Relaxed structures from a DFT study of anatase TiO2 with 1 Sn for Ti in 8 formula units; (001) film at 0% biaxial strain

They can include metastable forms, forms that only their symmetry keeps from distorting, and reference structures, such as a clean host or a free molecule. Many lattices were held, and may come from another functional. Learned potentials proposed many of the starting structures, and made any amorphous part.

A crystal, started in the anatase structure (SnTi7O16), relaxed in PBEsol while clamped as a (001) film:
{"group": "P-42m", "cell": {"a": 5.356, "c": 9.752}, "sites": [["O", "2g", 0, 0, 0.2865], ["O", "2h", 0.5, 0.5, 0.2895], ["O", "4m", 0, 0.5, 0.2023], ["O", "4n", 0.2504, 0.2504, 0.9592], ["O", "4n", 0.2582, 0.2582, 0.5525], ["Sn", "1c", 0, 0, 0.5], ["Ti", "1b", 0.5, 0.5, 0.5], ["Ti", "2e", 0, 0.5, 0], ["Ti", "4n", 0.2533, 0.2533, 0.757]]}

A crystal, started in the anatase structure (SnTi7O16), relaxed in r2SCAN+rVV10 while clamped as a (001) film:
{"group": "P-42m", "cell": {"a": 5.363, "c": 9.702}, "sites": [["O", "2g", 0, 0, 0.2861], ["O", "2h", 0.5, 0.5, 0.2891], ["O", "4m", 0, 0.5, 0.2034], ["O", "4n", 0.2504, 0.2504, 0.9596], ["O", "4n", 0.2575, 0.2575, 0.5508], ["Sn", "1c", 0, 0, 0.5], ["Ti", "1b", 0.5, 0.5, 0.5], ["Ti", "2e", 0, 0.5, 0], ["Ti", "4n", 0.2531, 0.2531, 0.7563]]}

A crystal, started in the anatase structure (SnTi7O16), relaxed in LDA while clamped as a (001) film:
{"group": "P-42m", "cell": {"a": 5.315, "c": 9.667}, "sites": [["O", "2g", 0, 0, 0.2859], ["O", "2h", 0.5, 0.5, 0.2895], ["O", "4m", 0, 0.5, 0.2026], ["O", "4n", 0.2504, 0.2504, 0.9597], ["O", "4n", 0.2581, 0.2581, 0.5523], ["Sn", "1c", 0, 0, 0.5], ["Ti", "1b", 0.5, 0.5, 0.5], ["Ti", "2e", 0, 0.5, 0], ["Ti", "4n", 0.2532, 0.2532, 0.7571]]}
